Relaxed point defects in Li6ZnGe3Te2S8 (C2)

Each is one defect in a periodic cell, named by the atoms that it adds and removes. Nearby atoms may have rearranged, and its site needn't be the most stable one. Unless it was free, the lattice is the bulk crystal's, which may come from another functional.

Te in place of one Li atom (Ge9Li17S24Te7Zn3, charge +1), relaxed in r2SCAN+rVV10:
60
Lattice="6.2108 -8.3797 0.0035 6.2108 8.3797 0.0035 -0.3822 0 12.3607" pbc="T T T"
S 8.132 1.817 0.036
Ge 6.282 -2.926 0.051
S 8.01 -4.121 0.66
S 1.882 -1.252 0.65
Li 9.729 -2.539 1.238
Li 9.456 3.47 1.209
Li 3.464 0.449 1.311
Te 8.53 0.089 1.934
Te 11.455 1.221 1.907
Te 5.788 -1.196 2.018
Te 5.66 4.194 2.009
Li 7.538 -5.276 2.635
Li 7.726 5.939 2.645
S 3.197 -3.937 3.332
S 2.991 1.575 3.34
S 9.593 -1.673 3.606
Ge 4.952 -2.851 4.043
Ge 4.807 2.628 3.991
Ge 11.206 -0.253 4.112
S 6.625 -4.222 4.53
S 6.488 1.291 4.453
S 6.805 6.964 4.554
Li 8.493 2.671 4.829
Li 2.432 0.04 5.068
Li 8.508 -2.968 5.278
S 10.436 1.296 5.508
S 4.246 -1.47 5.621
S 4.272 4.077 5.609
Zn 6.09 5.415 6.218
Zn 5.968 -5.696 6.27
Zn 5.989 -0.061 6.278
S 7.84 4.021 6.786
S 7.747 -1.466 6.923
S 1.563 1.352 6.888
Li 9.658 -0.037 7.348
Li 3.418 -2.864 7.403
Li 3.48 2.747 7.458
S 5.405 7 7.827
S 5.355 -4.194 7.97
S 5.422 1.395 8.002
Ge 0.93 -0.12 8.447
Ge 7.209 2.652 8.45
Ge 7.109 -2.918 8.5
S 2.696 -1.263 9.034
S 9.015 1.545 8.984
S 8.867 -4.075 9.079
Li 4.32 5.862 9.562
Li 4.326 -5.252 9.832
Li 4.319 0.285 9.781
Te 6.432 4.346 10.299
Te 6.425 -6.949 10.446
Te 6.466 -1.302 10.458
Li 8.772 0.163 10.916
Li 2.418 -2.404 11.119
Li 2.352 3.142 11.131
S 10.391 -1.518 11.68
S 4.088 -4.001 11.826
S 4.008 1.516 11.77
Ge 5.738 2.747 12.248
Ge 5.87 8.081 12.304

Te in place of one Li atom (Ge9Li17S24Te7Zn3, charge +3), loosely relaxed in r2SCAN+rVV10:
60
Lattice="6.2108 -8.3797 0.0035 6.2108 8.3797 0.0035 -0.3822 0 12.3607" pbc="T T T"
Ge 6.46 8.032 0.126
S 7.913 1.496 0.541
S 8.003 -4.269 0.56
S 1.96 -1.522 0.684
Li 9.069 3.658 1.241
Li 9.539 -2.542 1.27
Li 3.49 0.283 1.295
Te 5.614 -7.025 1.944
Te 5.598 -1.448 1.901
Te 5.604 4.21 1.931
Li 7.697 0.213 2.629
Li 7.751 -5.265 2.654
Li 7.731 5.846 2.79
S 9.299 -1.349 3.316
S 3.092 1.477 3.301
S 3.136 -4.112 3.445
Ge 4.929 -2.959 3.946
Ge 4.857 2.602 3.913
Ge 11.031 -0.224 3.986
S 6.64 1.366 4.408
S 6.678 -4.231 4.459
S 6.625 6.965 4.501
Li 2.376 -0.043 5.001
Li 8.549 2.685 5.03
Li 8.582 -2.851 5.053
S 4.297 -1.456 5.47
S 10.451 1.278 5.524
S 4.26 4.044 5.504
Zn 6.045 -5.742 6.136
Zn 6.078 -0.119 6.138
Zn 6.014 5.405 6.168
S 7.839 -1.444 6.872
S 1.571 1.271 6.869
S 7.816 4.044 6.891
Li 3.493 -2.777 7.276
Li 3.475 2.698 7.348
Li 9.743 -0.068 7.388
S 5.437 -4.164 7.785
S 5.419 1.328 7.922
S 5.408 6.902 7.908
Ge 7.178 -2.923 8.415
Ge 0.954 -0.219 8.387
Ge 7.014 2.724 8.477
S 8.934 -4.101 8.964
S 2.727 -1.313 9.032
S 8.94 1.622 9.13
Li 4.195 -4.873 9.516
Li 4.422 0.174 9.743
Li 4.17 5.953 9.685
Te 6.348 4.305 10.43
Te 6.501 -7.031 10.494
Te 6.565 -1.403 10.472
Li 2.396 -2.485 11.035
Li 2.446 3.19 11.018
Te 9.715 1.329 11.583
S 3.924 1.402 11.708
S 3.975 -4.192 11.761
S 10.285 -1.257 11.818
Ge 5.62 2.628 12.262
Ge 5.89 -3.079 12.352

Te in place of one Li atom (Ge9Li17S24Te7Zn3, charge -1), loosely relaxed in r2SCAN+rVV10:
60
Lattice="6.2108 -8.3797 0.0035 6.2108 8.3797 0.0035 -0.3822 0 12.3607" pbc="T T T"
Ge 6.155 2.556 0.045
Ge 6.369 8.11 0.075
S 7.847 -4.248 0.636
S 1.958 -1.339 0.684
S 7.85 1.405 0.692
Li 9.343 -2.437 1.273
Li 3.506 0.357 1.317
Li 9.506 2.996 1.303
Te 5.567 -6.927 1.899
Te 5.459 4.27 1.933
Te 5.556 -1.453 1.98
Li 7.677 5.757 2.597
Li 7.651 -5.33 2.704
Li 7.572 0.281 2.706
S 3.099 -4.15 3.378
S 9.279 -1.23 3.356
S 3.109 1.52 3.367
Ge 11.088 -0.098 3.865
Ge 4.861 2.7 3.939
Ge 4.844 -2.955 3.958
S 6.654 7.026 4.34
S 6.614 -4.204 4.536
S 6.599 1.414 4.527
Li 8.513 -2.775 5.033
Li 2.372 -0.036 5.011
Li 8.591 2.703 5.08
S 10.519 1.271 5.536
S 4.206 4.16 5.521
S 4.217 -1.52 5.57
Zn 5.979 5.598 6.029
Zn 5.97 -0.096 6.222
Zn 6.032 -5.675 6.282
S 7.701 4.253 6.687
S 7.753 -1.446 6.9
S 1.631 1.321 6.869
Li 3.47 -2.895 7.413
Li 9.753 -0.171 7.377
Li 3.462 2.817 7.397
S 5.365 1.419 7.932
S 5.566 6.959 7.871
S 5.457 -4.17 8.042
Ge 7.034 2.856 8.311
S 9.053 1.965 8.362
Ge 1.082 -0.149 8.472
Ge 7.189 -2.844 8.578
S 8.99 -4.001 9.066
S 2.861 -1.29 9.067
Li 4.305 6.081 9.678
Li 4.459 -5.42 9.867
Li 4.537 0.233 9.851
Te 9.373 0.317 10.173
Te 6.403 4.25 10.42
Te 6.671 -6.977 10.49
Te 6.668 -1.353 10.702
Li 2.379 -2.501 11.097
Li 2.495 3.263 11.16
S 3.819 -4.269 11.801
S 3.969 1.497 11.772
S 10.507 -1.598 11.974
Ge 5.639 -3.151 12.326

Te in place of one Li atom (Ge9Li17S24Te7Zn3, charge -3), relaxed in r2SCAN+rVV10:
60
Lattice="6.2108 -8.3797 0.0035 6.2108 8.3797 0.0035 -0.3822 0 12.3607" pbc="T T T"
Ge 6.292 8.116 0.07
Ge 6.182 2.5 0.194
S 7.927 -4.235 0.652
S 1.895 -1.293 0.74
S 7.852 1.28 0.842
Li 9.523 2.913 1.082
Li 9.474 -2.475 1.303
Li 3.491 0.324 1.451
Te 5.557 -6.867 1.849
Te 5.603 -1.475 1.927
Te 5.484 4.231 2.067
Li 7.681 -5.365 2.685
Li 7.692 5.743 2.661
Li 7.535 0.218 2.841
S 3.198 -4.218 3.125
S 9.307 -1.242 3.37
S 3.114 1.528 3.488
Ge 11.088 -0.035 3.83
Ge 4.871 -3.017 3.861
Ge 4.875 2.713 4.073
S 6.636 7.108 4.327
S 6.653 -4.238 4.503
S 6.613 1.419 4.625
Li 8.613 2.782 4.922
Li 8.575 -2.829 5.03
Li 2.396 -0.075 5.092
S 4.296 -1.551 5.45
S 10.497 1.323 5.498
S 4.237 4.161 5.663
Zn 6.087 5.636 6.049
Zn 6.037 -5.672 6.277
Zn 5.988 -0.166 6.286
S 8.01 4.534 6.278
S 7.846 -1.494 6.861
S 1.587 1.286 6.917
Li 3.532 -2.78 7.386
Li 9.713 -0.032 7.387
Li 3.507 2.671 7.485
S 5.481 6.947 7.904
S 5.503 -4.127 8.008
S 5.223 1.108 7.969
Ge 6.667 3.173 7.977
S 8.813 2.232 8.137
Ge 1.008 -0.185 8.519
Ge 7.263 -2.833 8.571
S 9.023 -4.038 9.108
S 2.724 -1.378 9.176
Li 4.304 -5.343 9.705
Li 4.508 5.857 9.844
Li 4.454 0.151 9.93
Te 9.092 0.628 9.964
Te 6.603 -6.968 10.502
Te 6.756 -1.292 10.662
Te 6.463 4.062 10.671
Li 2.265 -2.572 11.223
Li 2.531 3.165 11.189
S 3.913 -4.226 11.73
S 10.364 -1.432 11.933
S 3.98 1.415 11.925
Ge 5.747 -3.125 12.257

Te in place of one Li atom (Ge9Li17S24Te7Zn3, charge +2, atomic moments summing to 0.6 μB), loosely relaxed in r2SCAN+rVV10:
60
Lattice="6.2108 -8.3797 0.0035 6.2108 8.3797 0.0035 -0.3822 0 12.3607" pbc="T T T"
Ge 6.252 -3.041 0.083
Ge 6.338 8.119 0.085
S 8.034 -4.176 0.605
S 1.898 -1.375 0.635
S 7.911 1.6 0.671
Li 3.464 0.327 1.297
Li 9.596 3.296 1.288
Li 9.612 -2.604 1.43
Te 5.53 -6.968 1.913
Te 5.613 -1.35 1.962
Te 5.661 4.223 1.977
Li 7.667 -5.341 2.629
Li 7.71 0.236 2.687
Li 7.788 5.899 2.688
S 3.115 1.503 3.323
S 3.155 -4.067 3.381
S 9.328 -1.293 3.366
Ge 11.1 -0.146 3.93
Ge 4.879 2.626 3.933
Ge 4.931 -2.935 3.959
S 6.686 -4.208 4.47
S 6.655 1.385 4.468
S 6.653 6.983 4.45
Li 8.585 -2.832 5.032
Li 2.388 -0.038 5.007
Li 8.584 2.746 5.001
S 4.282 -1.478 5.524
S 10.483 1.319 5.503
S 4.25 4.083 5.504
Zn 5.988 5.494 6.127
Zn 6.056 -5.711 6.161
Zn 6.048 -0.116 6.163
S 7.773 4.143 6.8
S 7.821 -1.459 6.876
S 1.584 1.281 6.866
Li 3.483 -2.818 7.345
Li 9.734 -0.057 7.301
Li 3.447 2.76 7.354
S 5.429 -4.183 7.867
S 5.391 1.378 7.892
S 5.391 6.942 7.889
Ge 7.186 -2.937 8.416
Ge 0.943 -0.182 8.42
Ge 7.045 2.755 8.361
S 8.987 1.727 8.844
S 2.715 -1.304 9.037
S 8.917 -4.091 9.057
Li 4.416 -5.142 9.726
Li 4.27 0.338 9.695
Li 4.356 5.813 9.687
Te 6.371 -7.032 10.419
Te 6.37 -1.377 10.427
Te 6.49 4.268 10.42
Li 2.503 -2.423 11.115
Li 2.287 3.095 11.062
Te 8.979 0.551 11.21
S 3.932 1.458 11.735
S 4.072 -4.11 11.779
S 10.379 -1.568 11.905
Ge 5.642 2.66 12.289

Te in place of one Li atom (Ge9Li17S24Te7Zn3, charge -2, atomic moments summing to 0.6 μB), relaxed in r2SCAN+rVV10:
60
Lattice="6.2108 -8.3797 0.0035 6.2108 8.3797 0.0035 -0.3822 0 12.3607" pbc="T T T"
Ge 6.179 2.557 0.142
Ge 6.321 8.12 0.066
S 7.876 -4.221 0.648
S 1.916 -1.316 0.696
S 7.864 1.348 0.767
Li 9.521 2.965 1.199
Li 9.423 -2.468 1.317
Li 3.479 0.361 1.379
Te 5.561 -6.905 1.865
Te 5.563 -1.448 1.954
Te 5.447 4.263 2.044
Li 7.668 5.755 2.609
Li 7.647 -5.337 2.694
Li 7.553 0.247 2.752
S 3.135 -4.176 3.251
S 9.283 -1.235 3.377
S 3.085 1.532 3.435
Ge 11.092 -0.075 3.831
Ge 4.845 -2.981 3.911
Ge 4.84 2.712 4.029
S 6.642 7.053 4.332
S 6.62 -4.213 4.524
S 6.575 1.389 4.555
Li 8.532 -2.801 5.045
Li 2.37 -0.053 5.043
Li 8.603 2.682 4.957
S 4.229 -1.548 5.528
S 10.524 1.276 5.508
S 4.195 4.154 5.638
Zn 6.006 5.604 6.023
Zn 5.964 -0.134 6.245
Zn 6.038 -5.68 6.28
S 7.832 4.344 6.429
S 7.785 -1.466 6.891
S 1.627 1.312 6.889
Li 3.485 -2.875 7.4
Li 9.753 -0.134 7.383
Li 3.474 2.764 7.479
S 5.347 1.332 7.912
S 5.552 6.943 7.881
S 5.478 -4.164 8.031
Ge 6.954 3.008 8.13
S 9 2.056 8.227
Ge 1.064 -0.163 8.488
Ge 7.209 -2.838 8.583
S 8.997 -3.998 9.111
S 2.833 -1.308 9.099
Li 4.408 -5.421 9.812
Li 4.42 5.983 9.769
Li 4.522 0.256 9.869
Te 9.244 0.453 10.083
Te 6.661 -6.985 10.506
Te 6.427 4.13 10.538
Te 6.681 -1.325 10.684
Li 2.322 -2.528 11.128
Li 2.522 3.219 11.195
S 3.871 -4.236 11.765
S 3.993 1.464 11.856
S 10.41 -1.491 11.963
Ge 5.683 -3.119 12.307

Te in place of one Zn atom (Ge9Li18S24Te7Zn2, charge +2), loosely relaxed in r2SCAN+rVV10:
60
Lattice="6.2108 -8.3797 0.0035 6.2108 8.3797 0.0035 -0.3822 0 12.3607" pbc="T T T"
Ge 6.216 -3.032 0.013
Ge 6.203 2.536 0.005
S 8.001 -4.148 0.581
S 1.797 -1.341 0.612
S 8.004 1.438 0.591
Li 9.622 -2.506 1.188
Li 3.356 0.368 1.26
Li 9.574 3.129 1.252
Te 5.554 -6.954 1.909
Te 5.6 -1.288 1.903
Te 5.563 4.208 1.919
Li 7.701 -5.352 2.562
Li 7.729 0.309 2.627
Li 7.651 5.824 2.598
S 3.104 -4.071 3.325
S 9.288 -1.36 3.273
S 3.079 1.51 3.348
Ge 4.775 -2.791 3.838
Ge 11.115 -0.29 3.755
Ge 4.868 2.65 3.89
S 6.643 -4.051 4.346
S 6.613 1.37 4.438
S 6.646 6.927 4.464
Li 2.379 -0.093 4.921
Li 8.667 -2.805 5.044
Li 8.462 2.795 4.969
S 10.318 1.138 5.384
S 4.249 -1.467 5.536
S 4.248 4.071 5.515
Te 5.994 -5.69 6.225
Zn 6.021 -0.062 6.187
Zn 6.017 5.424 6.185
S 7.792 -1.46 6.831
S 1.731 1.138 6.949
S 7.788 4.073 6.854
Li 3.351 -2.784 7.327
Li 9.662 -0.083 7.43
Li 3.572 2.795 7.403
S 5.425 1.37 7.936
S 5.397 6.94 7.896
S 5.364 -3.967 8.078
Ge 7.254 -2.764 8.545
Ge 7.172 2.652 8.481
Ge 0.927 -0.268 8.598
S 8.919 -4.064 9.038
S 8.97 1.52 9.014
S 2.749 -1.34 9.091
Li 4.336 -5.328 9.807
Li 4.325 0.303 9.754
Li 4.385 5.822 9.753
Te 6.481 -6.947 10.452
Te 6.464 -1.26 10.512
Te 6.472 4.207 10.454
Li 8.704 0.389 11.113
Li 2.46 3.135 11.111
Li 2.42 -2.511 11.166
S 10.248 -1.34 11.74
S 4.047 -4.142 11.797
S 4.021 1.439 11.781
Ge 5.832 8.114 12.357

Te in place of one Ge atom (Ge8Li18S24Te7Zn3, charge +2), loosely relaxed in r2SCAN+rVV10:
60
Lattice="6.2108 -8.3797 0.0035 6.2108 8.3797 0.0035 -0.3822 0 12.3607" pbc="T T T"
Te 6.087 -2.808 0.055
S 8 -4.092 0.537
S 1.807 -1.371 0.61
S 8.059 1.493 0.555
Li 9.647 3.187 1.184
Li 9.688 -2.457 1.291
Li 3.356 0.341 1.311
Te 5.538 -6.99 1.908
Te 5.597 4.168 1.939
Li 7.512 -5.215 2.593
Te 5.783 -0.74 2.553
Li 7.679 5.891 2.635
Li 8.297 0.559 2.683
S 3.285 -3.875 3.175
S 2.876 1.569 3.29
S 9.411 -1.349 3.377
Ge 4.677 2.644 3.832
Ge 11.176 -0.189 3.931
Ge 4.93 -2.765 4.106
S 6.329 1 4.274
S 6.641 -4.132 4.498
S 6.707 6.942 4.492
Li 8.84 2.961 4.896
Li 8.628 -2.873 5.032
Li 2.358 -0.017 5.028
S 10.467 1.297 5.461
S 4.28 4.017 5.526
S 4.11 -1.544 5.763
Zn 6.023 -5.716 6.154
Zn 6.046 5.439 6.172
Zn 5.919 -0.269 6.368
S 7.79 -1.526 6.85
S 7.771 3.975 6.779
S 1.555 1.294 6.851
Li 9.689 -0.047 7.313
Li 3.436 2.713 7.368
Li 3.373 -2.976 7.51
S 5.395 -4.259 7.894
S 5.383 1.359 7.897
S 5.377 6.933 7.863
Ge 7.177 -3.034 8.385
Ge 0.908 -0.167 8.418
Ge 7.163 2.595 8.44
S 8.946 -4.109 9.046
S 2.671 -1.3 9.032
S 8.913 1.432 9.024
Li 4.386 -5.444 9.659
Li 4.224 0.321 9.712
Li 4.325 5.881 9.707
Te 6.488 -1.261 10.23
Te 6.462 -6.99 10.432
Te 6.419 4.194 10.385
Li 2.267 -2.441 11.052
Li 8.721 0.313 11.131
Li 2.441 3.03 11.061
S 3.944 -4.127 11.594
S 10.275 -1.402 11.776
S 4.048 1.377 11.81
Ge 5.833 2.532 12.332
Ge 5.844 8.113 12.358

Li in place of one S atom (Ge9Li19S23Te6Zn3, charge +1), loosely relaxed in r2SCAN+rVV10:
60
Lattice="6.2108 -8.3797 0.0035 6.2108 8.3797 0.0035 -0.3822 0 12.3607" pbc="T T T"
Ge 6.306 -2.903 0.009
Ge 6.407 1.948 0.113
S 1.82 -1.377 0.536
S 8.037 -4.086 0.593
Li 3.749 -4.99 1.327
Li 9.814 -2.566 1.312
Li 3.218 0.455 1.417
Te 5.728 4.012 1.817
Te 5.666 -6.919 1.939
Te 5.613 -1.284 1.974
Li 7.761 0.314 2.6
Li 7.658 5.819 2.598
Li 7.763 -5.224 2.656
S 9.398 -1.234 3.278
S 3.167 -4.019 3.367
S 3.141 1.596 3.46
Ge 11.162 -0.115 3.938
Ge 4.98 2.703 3.918
Ge 4.939 -2.894 3.983
S 6.748 1.414 4.435
S 6.704 -4.156 4.489
S 6.712 6.999 4.452
Li 8.669 -2.778 4.983
Li 2.417 -0.013 5.052
Li 8.646 2.799 5.069
S 10.545 1.327 5.535
S 4.362 4.174 5.492
S 4.325 -1.444 5.557
Zn 6.135 -0.089 6.135
Zn 6.105 -5.679 6.213
Zn 6.117 5.52 6.202
S 7.892 -1.45 6.852
S 1.658 1.315 6.918
S 7.871 4.153 6.924
Li 3.55 2.852 7.333
Li 9.775 0.004 7.413
Li 3.539 -2.754 7.452
S 5.474 1.409 7.801
S 5.472 -4.159 7.918
S 5.477 6.971 7.96
Ge 7.23 -2.888 8.428
Ge 0.973 -0.093 8.513
Ge 7.196 2.672 8.464
S 8.977 -4.024 9.071
S 8.999 1.573 9.071
S 2.729 -1.255 9.203
Li 4.317 0.498 9.61
Li 4.376 -5.201 9.763
Li 4.433 5.866 9.793
Te 6.494 -1.254 10.401
Te 6.461 -6.876 10.465
Te 6.269 3.89 10.545
Li 1.953 -2.768 10.932
Li 8.712 0.286 11.013
Li 2.51 3.141 11.128
S 4.03 -3.877 11.73
Li 3.574 -1.057 11.655
S 10.267 -1.309 11.81
S 3.921 1.304 11.826
Ge 5.86 8.184 12.353

Li in place of one S atom (Ge9Li19S23Te6Zn3, charge +3), loosely relaxed in r2SCAN+rVV10:
60
Lattice="6.2108 -8.3797 0.0035 6.2108 8.3797 0.0035 -0.3822 0 12.3607" pbc="T T T"
Ge 6.29 -2.959 0.009
S 8.025 -4.147 0.6
S 1.787 -1.299 0.571
Li 9.516 -0.068 1.043
Li 9.846 -2.803 1.274
Li 3.32 0.391 1.302
Li 3.637 -4.872 1.363
Te 5.523 -6.911 1.853
Te 5.526 -1.288 1.897
Te 5.854 4.081 2.046
Li 7.641 -5.241 2.648
Li 1.626 -2.253 2.684
S 9.382 -1.284 3.124
Li 7.411 -0.131 3.327
S 3.036 1.532 3.341
S 3.066 -3.957 3.397
Ge 11.113 -0.103 3.882
Ge 4.868 -2.85 3.962
Ge 4.773 2.629 4.032
S 6.607 -4.138 4.455
S 6.565 6.95 4.479
S 6.582 1.499 4.654
Li 8.521 -2.762 4.957
Li 2.299 -0.026 5.033
Li 8.535 2.878 5.059
S 10.426 1.36 5.397
S 4.213 -1.422 5.541
S 4.13 4.143 5.521
Zn 5.99 -5.656 6.161
Zn 5.878 5.504 6.244
Zn 5.941 -0.08 6.295
S 1.503 1.312 6.837
S 7.763 -1.419 6.858
S 7.686 4.195 6.894
Li 9.682 0.036 7.185
Li 3.444 -2.799 7.364
Li 3.346 2.801 7.388
S 5.397 -4.164 7.894
S 5.302 1.445 7.958
S 5.266 7.001 7.952
Ge 7.134 -2.887 8.434
Ge 0.854 -0.126 8.415
Ge 7.12 2.627 8.362
S 8.976 1.603 8.866
S 2.605 -1.285 9.022
S 8.916 -3.991 9.068
Li 4.271 -5.184 9.704
Li 4.246 0.266 9.679
Li 4.57 5.658 9.798
Li 9.029 -0.43 10.001
Te 6.313 -6.93 10.359
Te 6.426 -1.265 10.436
Te 6.729 4.107 10.569
Li 2.147 3.146 10.99
Li 2.638 -2.23 11.174
S 4.096 -4.037 11.746
S 3.811 1.467 11.709
S 10.259 -1.42 11.802
Ge 5.279 2.898 12.202
Ge 5.852 8.17 12.284

Li in place of one S atom (Ge9Li19S23Te6Zn3, charge -1), loosely relaxed in r2SCAN+rVV10:
60
Lattice="6.2108 -8.3797 0.0035 6.2108 8.3797 0.0035 -0.3822 0 12.3607" pbc="T T T"
Ge 6.092 -3.085 0.061
Ge 6.118 2.521 0.099
S 7.938 -4.16 0.565
S 1.796 -1.357 0.569
S 7.85 1.327 0.779
Li 9.693 -2.551 0.933
Li 3.335 0.379 1.298
Li 9.584 2.919 1.382
Te 5.744 -6.905 1.875
Te 5.497 4.252 1.881
Te 5.512 -1.387 2.022
Li 7.704 5.704 2.563
Li 7.876 -5.203 2.717
S 9.695 -1.381 2.977
Li 7.763 -0.002 2.971
S 3.179 1.523 3.376
S 3.146 -4.226 3.465
Ge 11.328 -0.183 3.769
Ge 4.882 -2.963 3.976
Ge 5.053 2.582 4.057
S 6.823 6.915 4.432
S 6.739 -4.087 4.563
Li 8.612 -2.458 4.852
Li 2.484 -0.036 4.989
Li 7.328 2.009 5.237
S 7.779 -0.264 5.429
S 10.748 1.261 5.394
S 4.118 4.241 5.44
Li 3.573 -4.966 5.717
S 4.144 -1.681 5.663
Zn 5.924 5.479 6.085
Zn 6.243 -5.746 6.194
Zn 6.039 -0.769 6.695
S 7.629 3.866 6.787
S 1.72 1.244 6.885
Li 9.55 0.015 7.053
Li 3.454 2.92 7.341
Li 3.238 -2.974 7.512
S 5.356 6.987 7.804
S 5.154 -4.477 7.877
S 5.285 1.238 7.855
Ge 6.752 -2.778 8.212
Ge 0.904 -0.164 8.423
Ge 7.037 2.46 8.493
S 8.641 -3.861 8.833
S 8.799 1.281 9.031
S 2.616 -1.358 9.09
Li 4.236 5.877 9.58
Li 4.204 -5.491 9.815
Li 4.211 0.264 9.799
Te 6.48 -6.925 10.379
Te 6.364 4.108 10.407
Te 6.217 -1.446 10.524
Li 2.387 3.283 10.943
Li 2.326 -2.592 11.123
Li 8.411 0.234 11.199
S 10.275 -1.255 11.59
S 3.897 1.52 11.772
S 3.914 -4.248 11.877
Ge 5.866 8.162 12.292

Li in place of one S atom (Ge9Li19S23Te6Zn3, charge -3), loosely relaxed in r2SCAN+rVV10:
60
Lattice="6.2108 -8.3797 0.0035 6.2108 8.3797 0.0035 -0.3822 0 12.3607" pbc="T T T"
Ge 6.221 2.625 0.031
S 7.994 -4.166 0.572
S 1.826 -1.375 0.595
S 8.044 1.567 0.663
Li 3.467 0.328 1.044
Li 9.613 -2.51 1.233
Li 9.76 3.179 1.339
Te 5.474 -1.34 1.744
Te 5.585 -7.141 1.869
Te 5.651 4.303 1.947
Li 7.66 -5.46 2.598
Li 7.607 0.149 2.567
Li 7.936 5.787 2.707
S 3.25 1.444 3.147
S 9.215 -1.445 3.283
S 3.32 -4.168 3.513
Ge 4.922 2.644 3.86
Ge 10.929 -0.178 4.105
Li 4.781 -5.837 4.162
Ge 5.217 -2.833 4.246
S 6.62 6.841 4.386
S 6.693 1.402 4.463
S 6.816 -4.879 4.682
Li 8.41 -3.032 4.94
Li 2.21 0.065 4.911
Li 8.419 2.928 5.15
S 4.263 4.046 5.477
S 4.019 -1.184 5.731
Zn 6.006 5.483 6.14
Zn 5.929 -0.064 6.199
Zn 5.619 -6.027 6.513
S 7.835 -1.355 6.705
S 1.503 1.236 6.894
S 7.752 4.176 6.99
Li 9.82 0.286 7.199
Li 3.354 2.746 7.295
Li 3.492 -2.72 7.407
S 5.351 7.003 7.842
S 5.411 -4.09 7.858
S 5.363 1.464 7.941
Ge 7.154 -2.763 8.367
Ge 0.983 -0.226 8.447
Ge 7.116 2.688 8.538
S 8.907 -4.01 8.93
S 8.858 1.498 9.108
S 2.703 -1.359 9.2
Li 4.37 -5.293 9.602
Li 4.337 5.863 9.645
Li 4.391 0.236 9.745
Te 6.449 -7.001 10.366
Te 6.549 -1.277 10.483
Te 6.475 4.301 10.485
Li 2.361 3.219 10.996
Li 2.48 -2.563 11.208
Li 8.67 0.368 11.225
S 4.11 -4.211 11.706
S 10.244 -1.405 11.7
S 4.031 1.612 11.656
Ge 5.843 -2.992 12.333
Ge 5.843 8.085 12.298

Li in place of one S atom (Ge9Li19S23Te6Zn3, charge +2, atomic moments summing to 0.6 μB), loosely relaxed in r2SCAN+rVV10:
60
Lattice="6.2108 -8.3797 0.0035 6.2108 8.3797 0.0035 -0.3822 0 12.3607" pbc="T T T"
Ge 6.316 -2.884 0.01
Ge 6.071 2.217 0.005
S 1.838 -1.42 0.526
S 8.031 -4.08 0.61
Li 3.845 -4.979 1.347
Li 9.756 -2.526 1.307
Li 3.209 0.385 1.45
Te 5.694 -6.958 1.949
Te 5.719 4.037 1.883
Te 5.624 -1.249 1.957
Li 7.726 5.848 2.609
Li 7.768 -5.233 2.668
Li 7.783 0.246 2.741
S 9.435 -1.279 3.311
S 3.193 -4.018 3.36
S 3.136 1.574 3.461
Ge 4.954 -2.885 3.988
Ge 11.185 -0.133 3.96
Ge 4.958 2.665 3.978
S 6.712 -4.153 4.487
S 6.759 1.433 4.473
S 6.73 6.969 4.455
Li 8.666 -2.799 5.007
Li 2.415 -0.03 5.068
Li 8.68 2.809 5.064
S 10.562 1.322 5.538
S 4.356 4.159 5.519
S 4.332 -1.442 5.559
Zn 6.143 -0.108 6.136
Zn 6.12 -5.68 6.214
Zn 6.124 5.503 6.199
S 7.906 -1.439 6.854
S 1.672 1.309 6.925
S 7.882 4.147 6.917
Li 3.554 -2.766 7.444
Li 9.791 0.012 7.411
Li 3.543 2.839 7.353
S 5.474 1.385 7.799
S 5.484 -4.156 7.92
S 5.492 6.965 7.949
Ge 7.227 -2.871 8.42
Ge 7.212 2.632 8.407
Ge 0.987 -0.106 8.509
S 8.974 -4.005 9.066
S 9.026 1.596 9.076
S 2.731 -1.286 9.197
Li 4.29 0.475 9.574
Li 4.373 5.939 9.747
Li 4.396 -5.167 9.768
Te 6.494 -1.216 10.419
Te 6.457 -6.897 10.466
Te 6.248 3.94 10.453
Li 1.969 -2.785 10.937
Li 8.796 0.218 10.946
Li 2.412 3.233 11.097
Li 3.589 -1.099 11.629
S 4.047 -3.864 11.733
S 10.305 -1.361 11.82
S 3.739 1.322 11.771
Ge 5.887 8.157 12.357

Li in place of one Te atom (Ge9Li19S24Te5Zn3, charge +1), loosely relaxed in r2SCAN+rVV10:
60
Lattice="6.2108 -8.3797 0.0035 6.2108 8.3797 0.0035 -0.3822 0 12.3607" pbc="T T T"
S 8.026 1.488 0.544
Ge 6.083 8.062 0.484
S 7.734 -4.369 0.704
S 1.76 -1.475 0.765
Li 8.834 3.757 0.929
Li 9.486 -2.644 1.123
Li 3.336 0.278 1.302
Te 5.617 -1.28 1.918
Te 5.574 4.139 1.934
Li 5.559 -5.233 2.044
Li 7.813 0.28 2.577
Li 7.804 5.691 2.778
Li 8.523 -4.695 2.926
S 3.386 -4.25 3.181
S 9.394 -1.399 3.16
S 3.095 1.495 3.37
Ge 11.27 -0.279 3.515
Ge 4.972 -2.884 3.888
Ge 4.936 2.556 3.933
S 6.689 -4.253 4.381
S 6.716 6.895 4.425
S 6.685 1.288 4.466
Li 8.658 2.7 4.94
Li 8.616 -2.767 5.039
Li 2.347 -0.043 5.079
S 10.618 1.206 5.129
S 4.252 -1.557 5.514
S 4.264 4.054 5.478
Zn 6.056 -5.812 6.112
Zn 6.019 -0.162 6.215
Zn 6.004 5.472 6.193
S 7.782 4.062 6.787
S 7.785 -1.538 6.876
S 1.561 1.258 6.98
Li 9.733 -0.006 7.161
Li 3.455 -2.902 7.39
Li 3.462 2.746 7.396
S 5.409 -4.304 7.849
S 5.399 1.35 7.898
S 5.349 6.954 7.899
Ge 7.152 -3.031 8.434
Ge 7.167 2.63 8.403
Ge 0.888 -0.193 8.572
S 8.952 1.481 8.936
S 8.918 -4.12 9.109
S 2.683 -1.352 9.065
Li 4.392 -5.384 9.749
Li 4.312 0.234 9.723
Li 4.302 5.908 9.779
Te 6.472 -1.407 10.408
Te 6.415 4.179 10.405
Te 6.376 -7.086 10.682
Li 2.362 -2.449 11.136
Li 8.702 0.345 11.068
Li 2.305 3.016 11.138
S 4.017 -4.194 11.811
S 3.974 1.373 11.777
S 10.208 -1.372 11.894
Ge 5.772 2.484 12.317
Ge 5.768 -2.989 12.356
